Relaxed crystal structures

Pr2CuO4 (I4/mmm), relaxed in PBE:
{"group": "I4/mmm", "cell": {"a": 4.003, "c": 12.532}, "sites": [["Pr", "4e", 0, 0, 0.3505], ["Cu", "2a", 0, 0, 0], ["O", "4c", 0, 0.5, 0], ["O", "4d", 0, 0.5, 0.25]]}

PrNiO3 (Pnma), relaxed in PBE:
{"group": "Pbnm", "cell": {"a": 5.452, "b": 5.462, "c": 7.694}, "sites": [["Pr", "4c", 0.9918, 0.0398, 0.25], ["Ni", "4b", 0.5, 0, 0], ["O", "4c", 0.0707, 0.4906, 0.25], ["O", "8d", 0.7183, 0.2822, 0.0384]]}

PrPd2O4 (I41/a), relaxed in PBE:
{"group": "I4_1/a", "origin": 2, "cell": {"a": 5.968, "c": 10.275}, "sites": [["Pr", "4b", 0, 0.25, 0.625], ["Pd", "8c", 0, 0, 0], ["O", "16f", 0.1514, 0.9537, 0.175]]}

LiPr2IrO6 (P21/c), relaxed in PBE:
{"group": "P2_1/n", "cell": {"a": 5.489, "b": 5.834, "c": 7.827, "beta": 89.5}, "sites": [["Pr", "4e", 0.9833, 0.0697, 0.2484], ["Li", "2c", 0, 0.5, 0], ["Ir", "2b", 0.5, 0, 0], ["O", "4e", 0.091, 0.4747, 0.2547], ["O", "4e", 0.683, 0.2855, 0.0496], ["O", "4e", 0.2047, 0.1897, 0.9545]]}

PrTiO3 (Pnma), relaxed in PBE:
{"group": "Pbnm", "cell": {"a": 5.532, "b": 5.688, "c": 7.927}, "sites": [["Pr", "4c", 0.9904, 0.054, 0.25], ["Ti", "4b", 0.5, 0, 0], ["O", "4c", 0.081, 0.4789, 0.25], ["O", "8d", 0.704, 0.2932, 0.0415]]}

PrCu2O4 (C2/c), relaxed in PBE:
{"group": "I2/a", "cell": {"a": 5.875, "b": 9.785, "c": 5.918, "beta": 90.83}, "sites": [["Pr", "4e", 0.25, 0.6248, 0], ["Cu", "4a", 0, 0, 0], ["Cu", "4d", 0.25, 0.25, 0.25], ["O", "8f", 0.9708, 0.1757, 0.1497], ["O", "8f", 0.1086, 0.0761, 0.722]]}

Ag2PrO4 (I41/a), relaxed in PBE:
{"group": "I4_1/a", "origin": 2, "cell": {"a": 6.135, "c": 10.367}, "sites": [["Pr", "4b", 0, 0.25, 0.625], ["Ag", "8c", 0, 0, 0], ["O", "16f", 0.1515, 0.9477, 0.179]]}

PrPt2O4 (I41/a), relaxed in PBE:
{"group": "I4_1/a", "origin": 2, "cell": {"a": 5.992, "c": 10.342}, "sites": [["Pr", "4b", 0, 0.25, 0.625], ["Pt", "8c", 0, 0, 0], ["O", "16f", 0.1548, 0.9529, 0.1738]]}

PrCoO3 (Pnma), relaxed in PBE:
{"group": "Pbnm", "cell": {"a": 5.412, "b": 5.428, "c": 7.648}, "sites": [["Pr", "4c", 0.9917, 0.042, 0.25], ["Co", "4b", 0.5, 0, 0], ["O", "4c", 0.0725, 0.491, 0.25], ["O", "8d", 0.7141, 0.2856, 0.0388]]}

PrCuPtO4 (C2/c), relaxed in PBE:
{"group": "I2/a", "cell": {"a": 5.699, "b": 10.131, "c": 6.136, "beta": 86.06}, "sites": [["Pr", "4e", 0.25, 0.6262, 0], ["Pt", "4a", 0, 0, 0], ["Cu", "4d", 0.25, 0.25, 0.25], ["O", "8f", 0.9708, 0.1789, 0.1434], ["O", "8f", 0.0996, 0.0776, 0.7043]]}

PrIr2O6 (P-31m), relaxed in PBE:
{"group": "P-31m", "cell": {"a": 5.302, "c": 5.08}, "sites": [["Pr", "1a", 0, 0, 0], ["Ir", "2d", "1/3", "2/3", 0.5], ["O", "6k", 0.3655, 0, 0.2899]]}

PrPd3O4 (Pm-3n), relaxed in PBE:
{"group": "Pm-3n", "cell": {"a": 5.942}, "sites": [["Pr", "2a", 0, 0, 0], ["Pd", "6c", 0.25, 0, 0.5], ["O", "8e", 0.25, 0.25, 0.25]]}
